Relaxed structures from a DFT study of an O vacancy near the interface of amorphous HfO2 on amorphous InGaZn4O7

They can include metastable forms and reference structures, such as a clean host or a free molecule. Learned potentials proposed many of the starting structures, and made any amorphous part.

A reaction's end (Ga11H2Hf40In11O156Zn44, charge +2), relaxed in r2SCAN:
264
Lattice="11 0 0 0 11 0 0 0 26.5684" pbc="T T T"
H 4.28 8.708 0.152
O 0.167 7.236 0.5
O 3.078 6.613 0.616
O 9.693 9.458 0.85
In 1.441 2.526 0.862
O 6.631 8.88 0.905
Zn 7.349 7.051 1.137
Zn 0.128 10.774 1.058
O 6.19 5.493 1.341
O 1.869 9.908 1.389
Zn 5.911 1.737 1.464
O 1.425 4.517 1.451
O 5.13 10.923 1.48
Zn 2.87 8.332 1.642
In 7.948 10.409 1.59
O 10.851 1.552 2.013
Zn 4.45 5.977 1.982
Zn 3.294 0.05 2.141
Zn 10.223 7.897 2.172
O 7.797 1.372 2.28
O 2.608 1.835 2.47
O 5.385 3.205 2.557
Zn 5.528 9.138 2.616
O 8.899 4.082 2.684
Zn 6.925 4.313 2.727
O 8.477 7.239 2.732
Ga 9.277 2.313 2.78
O 4.264 7.765 2.889
Zn 1.48 5.174 3.229
O 3.47 5.397 3.605
O 0.133 6.517 3.612
O 7.059 9.94 3.582
Zn 0.973 1.837 3.725
In 3.735 3.194 3.739
O 10.287 9.178 3.891
O 4.019 10.54 3.965
In 9.04 5.712 4.11
Zn 5.802 0.252 4.394
O 1.716 3.527 4.417
O 9.97 1.856 4.51
O 2.211 8.347 4.516
O 7.096 4.872 4.625
Zn 8.263 8.768 4.565
Ga 3.602 6.98 4.678
Zn 10.19 10.929 4.745
Ga 0.423 7.953 4.754
O 5.036 2.054 5.026
O 1.302 0.292 5.081
Ga 2.767 10.016 5.154
Zn 6.383 3.353 5.497
O 8.298 7.193 5.654
O 5.077 7.379 5.698
O 10.07 4.968 5.838
Zn 1.065 4.694 5.91
Zn 9.582 3.074 6.101
Zn 6.544 6.138 6.106
O 8.9 10.339 6.082
O 2.429 6.101 6.218
O 6.03 10.84 6.366
Ga 1.202 1.359 6.634
O 0.124 7.927 6.557
O 7.793 2.406 6.709
Zn 5.381 8.977 6.742
Zn 4.7 1.304 6.776
Ga 7.718 0.49 6.925
O 0.491 3.013 6.907
O 5.354 4.494 6.87
O 3.312 9.48 6.865
In 9.48 6.578 7.322
O 2.87 1.123 7.379
Zn 10.258 9.563 7.388
Zn 3.725 5.297 7.496
Zn 2.006 7.68 7.551
O 0.059 0.35 7.671
O 7.632 5.534 7.95
O 6.365 8.346 8.336
In 6.587 3.663 8.423
O 5.243 2.022 8.502
Ga 2.683 10.472 8.454
O 7.718 0.275 8.736
Zn 0.655 3.893 8.713
O 10.704 5.578 8.719
O 9.423 8.389 8.74
O 3.483 6.919 8.826
O 1.427 9.139 8.786
O 2.619 4.163 8.869
Zn 3.326 2.373 9.206
Ga 0.238 0.942 9.423
Zn 4.651 8.366 9.439
Zn 5.76 0.548 9.623
In 6.754 6.47 9.598
O 4.204 10.258 9.581
O 2.046 0.794 9.807
O 10.684 2.615 9.807
In 7.733 9.354 9.788
O 5.347 4.913 10.01
In 10.966 8.959 10.322
Zn 8.28 1.373 10.413
O 7.375 3.139 10.402
In 3.287 5.531 10.442
O 10.109 10.892 10.369
Ga 10.302 5.931 10.456
O 6.064 8.011 10.843
O 8.447 6.138 10.866
O 4.078 2.113 11.033
O 0.576 7.118 11.048
O 6.923 10.994 11.086
Zn 5.578 3.375 11.356
In 3.328 0.005 11.516
O 8.957 8.877 11.494
Zn 8.427 4.289 11.633
O 10.427 4.572 11.721
Zn 10.782 2.647 11.766
O 1.586 9.811 11.911
O 2.292 4.61 12.072
O 3.718 6.906 12.086
Zn 2.077 7.974 12.171
Zn 9.416 10.649 12.231
O 9.09 1.623 12.278
Zn 2.751 2.687 12.398
Zn 8.302 7.399 12.536
Ga 5.175 7.968 12.549
O 4.707 9.755 12.573
Zn 6.376 10.796 12.929
O 1.021 1.848 12.981
Zn 0.573 5.466 13.065
O 5.146 4.029 13.157
O 6.543 7.047 13.41
O 3.709 0.963 13.451
O 8.185 4.13 13.561
Zn 3.495 5.151 13.595
Zn 1.044 10.897 13.685
O 6.542 1.629 13.769
Ga 8.269 2.295 13.84
O 1.383 7.144 13.772
O 9.543 6.691 13.881
O 10.207 10.004 13.871
Zn 6.483 5.105 13.97
Zn 10.741 8.153 14.309
O 7.147 9.607 14.282
O 2.959 3.236 14.405
O 10.939 4.301 14.645
Zn 4.075 10.283 14.589
Hf 4.809 2.251 14.666
O 4.507 8.236 14.73
O 2.175 9.762 14.887
Hf 1.143 2.723 14.987
O 9.3 1.549 15.17
Hf 9.282 5.287 15.338
O 3.112 5.789 15.42
Hf 2.568 7.745 15.411
Hf 8.73 10.359 15.351
Hf 6.492 7.864 15.513
O 0.966 0.896 15.624
O 7.256 5.918 15.61
O 4.762 0.704 16.013
O 5.115 3.785 16.029
O 8.453 8.375 16.108
O 8.203 3.792 16.241
O 0.626 7.986 16.152
O 7.529 0.483 16.547
O 10.221 10.044 16.625
O 1.843 3.338 16.829
Hf 1.291 10.296 16.859
O 5.361 6.563 17.027
O 5.866 9.103 17.017
Hf 3.404 4.652 17.079
O 9.809 6.053 17.137
Hf 8.735 2.087 17.199
O 2.885 8.768 17.201
Hf 6.596 4.729 17.366
Hf 10.054 8.069 17.432
Hf 5.837 0.068 17.648
O 1.93 0.699 18.103
O 10.249 3.535 18.078
Hf 4.456 7.927 18.193
O 10.134 1.055 18.314
O 7.24 2.851 18.322
O 2.964 6.211 18.326
Hf 0.908 2.316 18.517
O 4.876 4.26 18.497
O 0.293 9.404 18.646
O 7.672 5.809 18.756
O 8.737 8.656 18.941
O 7.474 0.259 19.017
O 4.708 9.883 18.962
O 5.084 1.493 19.221
Hf 9.549 5.115 19.181
O 2.295 3.776 19.279
O 0.297 6.849 19.382
Hf 9.349 10.609 19.55
O 5.619 7.432 19.867
Hf 4.179 3.224 20.076
Hf 1.862 5.673 20.07
Hf 7.191 1.98 20.278
Hf 7.642 7.693 20.318
O 8.625 3.624 20.393
Hf 1.036 8.743 20.352
O 0.598 1.983 20.537
Hf 4.324 10.964 20.542
O 2.751 7.576 20.62
O 2.368 10.291 20.56
O 10.92 4.666 20.767
O 8.953 1.098 20.864
O 8.962 6.4 20.95
O 5.891 3.401 21.118
O 10.859 10.32 21.07
O 3.304 1.657 21.191
O 3.591 5.029 21.201
O 8.32 9.502 21.319
O 6.151 0.502 21.429
Hf 9.974 2.715 21.575
Hf 4.657 7.382 21.684
Hf 1.558 0.694 21.814
O 4.691 9.45 21.891
O 10.918 7.985 22.097
O 6.672 7.975 22.227
O 1.415 5.967 22.329
Hf 10.231 5.851 22.428
O 7.85 2.512 22.715
O 5.653 5.872 22.74
Hf 6.535 10.064 22.711
Hf 9.829 9.881 22.841
O 10.828 1.128 22.976
O 1.742 3.321 22.996
Hf 6.54 4.047 22.967
O 1.691 9.713 23.048
Hf 3.007 4.699 23.142
O 10.283 3.919 23.225
O 8.246 5.476 23.417
O 3.528 7.43 23.408
Hf 1.476 7.709 23.455
O 4.631 3.433 23.639
O 8.247 10.885 23.575
O 2.325 1.044 23.787
O 8.74 8.309 23.866
Hf 7.099 7.027 24.113
O 5.716 0.486 24.243
Hf 0.534 2.502 24.474
O 10.96 6.711 24.504
Hf 7.764 1.512 24.676
O 5.747 8.676 24.665
O 10.805 9.606 24.722
Hf 4.044 1.881 24.859
Zn 9.129 4.153 24.922
O 2.564 5.737 24.867
O 7.179 3.577 24.985
Hf 1.792 10.52 24.983
O 9.536 2.107 25.135
O 5.598 6.042 25.338
Hf 4.075 7.238 25.413
O 2.117 8.426 25.418
O 2.413 2.914 25.617
Hf 9.807 8.077 25.656
O 3.638 10.964 25.737
O 0.003 4.129 25.76
O 8.203 6.909 25.937
O 0.779 0.905 26.05
Hf 5.552 10.202 26.07
H 1.545 8.238 26.193
O 7.295 0.292 26.3
Zn 5.928 4.323 26.329
O 5.16 2.496 26.365
Hf 1.181 5.628 26.374

A reaction's end (Ga11H2Hf40In11O156Zn44, charge +2), relaxed in r2SCAN:
264
Lattice="11 0 0 0 11 0 0 0 26.5684" pbc="T T T"
H 3.824 9.066 0.188
H 4.413 8.716 0.53
O 3.044 6.699 0.648
O 0.032 7.168 0.6
In 1.398 2.542 0.851
O 6.51 8.884 0.937
O 9.649 9.478 0.873
Zn 0.118 10.773 1.03
Zn 7.304 7.075 1.144
O 6.141 5.511 1.31
Zn 5.883 1.776 1.482
O 1.438 4.534 1.452
O 1.835 9.91 1.503
O 5.133 10.96 1.466
In 7.895 10.398 1.622
Zn 2.53 8.219 1.909
O 10.812 1.57 2
Zn 4.409 5.991 1.981
Zn 3.288 0.068 2.123
Zn 10.13 7.908 2.204
O 7.753 1.372 2.3
O 2.58 1.842 2.463
O 5.345 3.243 2.556
O 8.858 4.088 2.689
Zn 6.886 4.352 2.715
Zn 5.445 9.167 2.704
Ga 9.241 2.318 2.777
O 8.392 7.249 2.771
O 4.193 7.766 2.897
Zn 1.428 5.157 3.237
O 3.429 5.396 3.605
O 0.09 6.505 3.637
O 7.022 9.944 3.605
Zn 0.941 1.829 3.704
In 3.694 3.201 3.731
O 10.239 9.168 3.908
O 4.021 10.517 3.953
In 9.001 5.709 4.125
Zn 5.789 0.288 4.402
O 1.677 3.519 4.421
O 9.94 1.853 4.507
O 2.161 8.343 4.452
O 7.052 4.888 4.622
Zn 8.217 8.765 4.591
Ga 3.572 6.96 4.694
Zn 10.156 10.928 4.741
Ga 0.377 7.946 4.769
O 5.005 2.064 5.02
O 1.282 0.288 5.065
Ga 2.739 10.008 5.125
Zn 6.353 3.364 5.493
O 8.273 7.191 5.677
O 5.052 7.386 5.696
O 10.039 4.963 5.85
Zn 1.034 4.694 5.912
Zn 9.559 3.067 6.102
Zn 6.517 6.144 6.12
O 8.871 10.339 6.085
O 2.406 6.108 6.213
O 6.001 10.847 6.369
Ga 1.183 1.356 6.619
O 0.108 7.929 6.571
O 7.764 2.408 6.703
Zn 5.35 8.983 6.746
Zn 4.678 1.315 6.774
O 3.27 9.468 6.839
Ga 7.691 0.494 6.928
O 0.47 3.008 6.908
O 5.33 4.5 6.872
In 9.457 6.576 7.337
O 2.849 1.117 7.365
Zn 10.229 9.567 7.393
Zn 3.702 5.301 7.501
Zn 1.984 7.683 7.563
O 0.044 0.346 7.663
O 7.611 5.532 7.958
O 6.343 8.347 8.333
In 6.566 3.666 8.425
Ga 2.663 10.473 8.443
O 5.223 2.026 8.499
O 7.7 0.277 8.735
Zn 0.637 3.89 8.713
O 10.697 5.582 8.719
O 9.402 8.389 8.744
O 3.464 6.92 8.825
O 1.413 9.142 8.792
O 2.601 4.166 8.868
Zn 3.308 2.376 9.207
Ga 0.225 0.943 9.415
Zn 4.636 8.365 9.445
Zn 5.743 0.553 9.621
In 6.74 6.472 9.607
O 4.188 10.259 9.565
O 2.033 0.801 9.798
O 10.665 2.614 9.801
In 7.713 9.356 9.792
O 5.332 4.914 10.01
In 10.951 8.962 10.325
Zn 8.268 1.373 10.412
O 7.363 3.14 10.399
In 3.276 5.533 10.445
O 10.097 10.894 10.363
Ga 10.295 5.933 10.457
O 6.055 8.018 10.845
O 8.441 6.139 10.864
O 4.07 2.113 11.027
O 0.568 7.121 11.047
O 6.907 10.999 11.082
Zn 5.569 3.374 11.357
In 3.32 0.006 11.51
O 8.948 8.883 11.494
Zn 8.422 4.287 11.625
O 10.424 4.571 11.715
Zn 10.774 2.645 11.761
O 1.578 9.814 11.906
O 2.288 4.61 12.073
O 3.712 6.914 12.075
Zn 2.072 7.978 12.168
Zn 9.414 10.652 12.232
O 9.083 1.621 12.273
Zn 2.745 2.684 12.395
Zn 8.302 7.402 12.537
Ga 5.166 7.971 12.562
O 4.702 9.761 12.567
Zn 6.372 10.799 12.929
O 1.015 1.846 12.973
Zn 0.57 5.465 13.061
O 5.142 4.032 13.156
O 3.704 0.967 13.443
O 6.545 7.044 13.403
O 8.185 4.13 13.552
Zn 3.487 5.143 13.604
Zn 1.045 10.896 13.684
O 6.54 1.633 13.764
Ga 8.268 2.297 13.838
O 1.388 7.14 13.768
O 9.55 6.691 13.873
O 10.21 10.001 13.868
Zn 6.486 5.105 13.962
Zn 10.749 8.151 14.307
O 7.154 9.604 14.272
O 2.954 3.235 14.397
O 10.94 4.299 14.636
Zn 4.074 10.287 14.582
Hf 4.806 2.254 14.662
O 4.513 8.227 14.707
O 2.181 9.757 14.879
Hf 1.139 2.719 14.982
O 9.314 1.55 15.158
Hf 9.289 5.29 15.334
Hf 8.735 10.353 15.347
O 3.112 5.784 15.429
Hf 2.575 7.741 15.406
Hf 6.5 7.862 15.506
O 0.971 0.888 15.615
O 7.264 5.917 15.601
O 4.762 0.701 16
O 5.11 3.783 16.027
O 0.636 7.989 16.149
O 8.46 8.373 16.105
O 8.212 3.789 16.225
O 7.531 0.49 16.524
O 10.224 10.042 16.628
O 1.843 3.334 16.819
Hf 1.299 10.294 16.857
O 5.375 6.569 17.018
O 5.868 9.109 16.998
Hf 3.405 4.646 17.091
O 9.827 6.054 17.129
Hf 8.749 2.085 17.182
O 2.901 8.768 17.189
Hf 6.605 4.733 17.357
Hf 10.066 8.067 17.432
Hf 5.843 0.072 17.636
O 1.94 0.701 18.093
O 10.255 3.536 18.071
Hf 4.468 7.929 18.185
O 10.149 1.057 18.299
O 7.248 2.852 18.3
O 2.979 6.218 18.329
Hf 0.916 2.318 18.512
O 4.892 4.267 18.496
O 0.312 9.397 18.644
O 7.689 5.795 18.741
O 8.753 8.648 18.945
O 7.489 0.261 18.991
O 4.723 9.88 18.954
O 5.087 1.493 19.197
Hf 9.562 5.115 19.178
O 2.311 3.785 19.256
O 0.307 6.851 19.39
Hf 9.363 10.614 19.54
O 5.66 7.451 19.856
Hf 4.194 3.228 20.076
Hf 1.877 5.676 20.074
Hf 7.209 1.998 20.238
Hf 7.671 7.708 20.34
O 8.632 3.631 20.384
Hf 1.042 8.742 20.363
O 0.607 1.991 20.53
O 2.375 10.296 20.535
Hf 4.324 10.965 20.525
O 2.767 7.582 20.619
O 8.96 1.111 20.839
O 10.929 4.663 20.764
O 8.964 6.391 20.964
O 5.906 3.376 21.127
O 10.855 10.32 21.055
O 3.315 1.659 21.175
O 3.607 5.02 21.181
O 8.333 9.515 21.311
O 6.168 0.516 21.382
Hf 9.982 2.72 21.576
Hf 4.699 7.401 21.663
Hf 1.569 0.695 21.802
O 4.69 9.47 21.913
O 10.909 7.973 22.117
O 1.409 5.96 22.34
O 6.676 8.036 22.272
Hf 10.257 5.854 22.434
O 5.776 5.876 22.626
O 7.902 2.526 22.721
Hf 6.587 10.122 22.662
Hf 9.886 9.86 22.858
O 10.854 1.138 22.966
O 1.801 3.324 23.025
Hf 6.57 4.055 22.972
O 1.622 9.722 22.977
Hf 3.042 4.741 23.133
O 10.324 3.916 23.227
O 3.539 7.166 23.326
O 8.298 5.498 23.483
Hf 1.517 7.728 23.479
O 4.663 3.463 23.645
O 8.299 10.895 23.556
O 2.369 1.003 23.765
O 8.759 8.323 23.891
Hf 7.107 7.04 24.125
O 5.779 0.473 24.218
Hf 0.583 2.486 24.47
O 0.015 6.726 24.556
Hf 7.826 1.527 24.662
O 10.843 9.595 24.746
Hf 4.033 1.901 24.844
O 5.622 8.619 24.806
Zn 9.18 4.157 24.926
O 2.588 5.655 24.939
O 7.225 3.567 24.989
Hf 1.839 10.447 24.962
O 9.591 2.102 25.146
O 5.585 5.98 25.244
O 2.353 8.478 25.241
Hf 4 7.161 25.376
O 2.439 2.865 25.633
Hf 9.837 8.085 25.693
O 3.686 10.982 25.747
O 0.052 4.117 25.775
O 8.172 6.983 25.964
Hf 5.619 10.289 26.034
O 0.832 0.86 26.059
O 7.36 0.285 26.286
O 5.2 2.473 26.34
Zn 5.931 4.318 26.293
Hf 1.151 5.688 26.402

A reaction's end (Ga11H2Hf40In11O156Zn44, charge +2), relaxed in HSE06:
264
Lattice="11 0 0 0 11 0 0 0 26.5684" pbc="T T T"
H 4.283 8.74 0.112
O 3.055 6.595 0.575
O 0.013 7.139 0.563
O 6.578 8.729 0.849
In 1.468 2.467 0.862
O 9.586 9.464 0.924
Zn 0.086 10.749 1.039
Zn 7.428 6.859 1.113
O 6.143 5.423 1.318
Zn 5.862 1.743 1.388
O 1.421 4.47 1.4
Zn 2.845 8.364 1.432
H 5.789 8.676 1.404
O 1.866 9.961 1.449
O 5.222 10.908 1.416
In 7.762 10.353 1.646
Zn 4.411 5.985 1.938
O 10.841 1.543 2.027
Zn 3.406 10.985 2.128
Zn 10.151 7.894 2.198
O 7.754 1.283 2.407
O 2.643 1.774 2.472
O 5.396 3.119 2.6
O 8.857 4.012 2.741
Zn 6.893 4.275 2.726
O 8.447 7.14 2.731
Ga 9.258 2.248 2.802
O 4.182 7.754 2.799
Zn 1.436 5.132 3.158
O 3.448 5.359 3.568
Zn 0.982 1.802 3.693
In 3.712 3.18 3.705
O 0.121 6.47 3.672
O 6.999 9.838 3.671
Zn 5.385 8.799 3.777
O 10.26 9.143 3.96
O 4.096 10.449 4.043
In 9.01 5.677 4.122
Zn 5.849 0.391 4.347
O 1.698 3.502 4.378
O 9.98 1.826 4.532
O 7.041 4.906 4.612
O 2.185 8.342 4.575
Ga 3.473 6.897 4.674
Zn 8.321 8.836 4.727
Ga 0.407 7.914 4.784
Zn 10.222 10.919 4.777
O 1.33 0.29 5.096
O 5.003 2.101 5.056
Ga 2.753 10.006 5.188
O 5.087 7.567 5.44
Zn 6.36 3.398 5.532
O 8.265 7.185 5.698
Zn 1.031 4.672 5.848
O 10.031 4.953 5.851
Zn 9.579 3.047 6.101
Zn 6.506 6.193 6.067
O 8.899 10.352 6.113
O 2.441 6.064 6.161
O 6.022 10.855 6.345
Ga 1.215 1.367 6.641
O 0.114 7.902 6.593
O 7.774 2.409 6.705
Zn 4.7 1.299 6.788
Ga 7.691 0.501 6.937
O 0.509 3.02 6.904
O 5.368 4.613 6.885
Zn 5.29 9.005 6.874
O 3.29 9.484 6.905
In 9.456 6.559 7.343
O 2.873 1.111 7.388
Zn 10.262 9.565 7.425
Zn 3.681 5.291 7.526
Zn 1.962 7.693 7.601
O 0.048 0.375 7.661
O 7.647 5.535 8.02
O 6.243 8.314 8.398
O 5.241 2.071 8.501
In 6.566 3.719 8.451
Ga 2.671 10.483 8.498
O 7.668 0.263 8.737
Zn 0.636 3.909 8.708
O 10.715 5.609 8.723
O 9.363 8.405 8.746
O 3.429 6.913 8.758
O 1.368 9.19 8.803
O 2.605 4.177 8.907
Zn 3.317 2.385 9.217
Ga 0.235 0.96 9.414
Zn 5.741 0.568 9.621
In 6.764 6.511 9.629
O 4.184 10.265 9.626
Zn 4.56 8.318 9.69
O 2.038 0.829 9.804
O 10.677 2.628 9.798
In 7.694 9.377 9.827
O 5.346 4.969 10.036
In 10.892 8.989 10.314
Zn 8.268 1.395 10.422
O 7.362 3.166 10.409
In 3.289 5.58 10.435
O 10.086 10.934 10.353
Ga 10.307 5.961 10.457
O 8.467 6.144 10.875
O 6.238 8.078 10.914
O 4.063 2.15 11.043
O 0.546 7.179 11.03
O 6.92 0.046 11.091
Zn 5.565 3.404 11.37
In 3.332 0.05 11.546
O 8.982 8.916 11.497
Zn 8.465 4.3 11.625
O 3.753 7.357 11.559
O 10.486 4.598 11.703
Zn 10.773 2.659 11.757
O 1.571 9.924 11.937
Zn 2.04 8.062 12.114
O 2.429 4.745 12.154
Zn 9.447 10.681 12.243
O 9.093 1.648 12.29
Zn 2.757 2.74 12.417
Zn 8.299 7.427 12.527
Ga 5.184 8.041 12.583
O 4.744 9.837 12.607
Zn 6.412 10.841 12.945
O 1.032 1.912 12.974
Zn 0.585 5.5 13.08
O 5.157 4.028 13.196
O 6.534 7.038 13.396
O 3.718 1.008 13.452
O 8.21 4.139 13.547
O 1.449 7.179 13.717
Zn 1.054 10.911 13.704
O 6.565 1.649 13.809
Zn 3.505 5.012 13.803
Ga 8.288 2.314 13.863
O 9.564 6.699 13.871
O 10.21 10.012 13.88
Zn 6.52 5.112 13.952
Zn 10.763 8.157 14.297
O 7.175 9.598 14.27
O 2.941 3.199 14.451
O 10.944 4.32 14.639
O 4.503 8.161 14.615
Zn 4.075 10.3 14.581
Hf 4.82 2.243 14.693
O 2.206 9.761 14.899
Hf 1.104 2.711 14.999
O 9.325 1.564 15.18
Hf 9.287 5.299 15.343
Hf 2.575 7.74 15.398
Hf 8.745 10.34 15.369
O 3.061 5.777 15.51
Hf 6.512 7.857 15.501
O 0.967 0.869 15.595
O 7.27 5.917 15.601
O 4.772 0.691 16.007
O 5.074 3.787 16.051
O 0.635 7.96 16.12
O 8.464 8.365 16.11
O 8.199 3.793 16.227
O 7.545 0.477 16.542
O 10.245 10.014 16.622
O 1.795 3.318 16.829
Hf 1.309 10.287 16.861
O 5.389 6.579 17.005
O 5.839 9.112 16.96
O 9.823 6.044 17.141
Hf 8.741 2.092 17.199
Hf 3.364 4.616 17.167
O 2.902 8.754 17.176
Hf 6.587 4.724 17.358
Hf 10.09 8.054 17.443
Hf 5.848 0.063 17.649
O 1.929 0.704 18.083
O 10.234 3.513 18.066
Hf 4.473 7.922 18.174
O 10.135 1.039 18.3
O 7.233 2.84 18.304
O 2.99 6.222 18.355
Hf 0.892 2.304 18.523
O 4.886 4.253 18.514
O 0.331 9.386 18.631
O 7.67 5.792 18.739
O 8.76 8.648 18.929
O 4.726 9.872 18.948
O 7.47 0.244 19.006
O 5.084 1.479 19.213
O 2.32 3.792 19.22
Hf 9.531 5.088 19.187
O 0.318 6.864 19.379
Hf 9.348 10.601 19.552
O 5.65 7.435 19.831
Hf 4.181 3.213 20.095
Hf 1.86 5.679 20.084
Hf 7.185 1.963 20.264
Hf 7.666 7.689 20.307
O 8.616 3.613 20.382
Hf 1.039 8.738 20.363
O 0.604 1.99 20.532
Hf 4.326 10.95 20.535
O 2.747 7.571 20.633
O 2.374 10.284 20.563
O 10.921 4.659 20.739
O 8.948 1.099 20.836
O 8.971 6.382 20.931
O 10.845 10.314 21.049
O 5.894 3.367 21.122
O 3.308 1.642 21.177
O 3.594 5.009 21.178
O 8.332 9.495 21.303
O 6.149 0.485 21.413
Hf 9.968 2.703 21.575
Hf 4.693 7.369 21.646
Hf 1.55 0.685 21.816
O 4.697 9.43 21.882
O 10.912 7.964 22.097
O 6.692 7.977 22.198
O 1.401 5.945 22.312
Hf 10.244 5.853 22.422
O 7.877 2.499 22.708
O 5.733 5.862 22.67
Hf 6.565 10.044 22.688
Hf 9.871 9.839 22.855
O 10.83 1.153 22.953
O 1.794 3.318 23.04
Hf 6.565 4.041 22.957
O 1.551 9.729 23.003
Hf 3.019 4.743 23.135
O 10.306 3.915 23.198
O 3.544 7.245 23.315
O 8.274 5.475 23.429
Hf 1.518 7.71 23.463
O 4.644 3.48 23.634
O 8.263 10.862 23.559
O 2.33 0.993 23.768
O 8.768 8.293 23.858
Hf 7.103 7.032 24.095
O 5.725 0.515 24.22
Hf 0.543 2.497 24.478
O 10.99 6.732 24.512
O 5.768 8.727 24.595
Hf 7.787 1.49 24.655
Hf 3.993 1.913 24.809
O 10.773 9.64 24.778
Zn 9.142 4.145 24.897
O 2.537 5.729 24.866
O 7.186 3.555 24.96
Hf 1.79 10.448 24.984
O 9.543 2.104 25.132
O 2.256 8.47 25.24
O 5.592 6.085 25.289
Hf 3.997 7.256 25.37
O 2.398 2.887 25.62
O 3.636 0.027 25.734
O 0.003 4.141 25.724
Hf 9.838 8.076 25.676
O 8.201 6.931 25.918
Hf 5.514 10.272 25.967
O 0.791 0.883 26.062
Zn 5.883 4.34 26.234
O 7.299 0.25 26.293
O 5.125 2.522 26.321
Hf 1.138 5.662 26.362
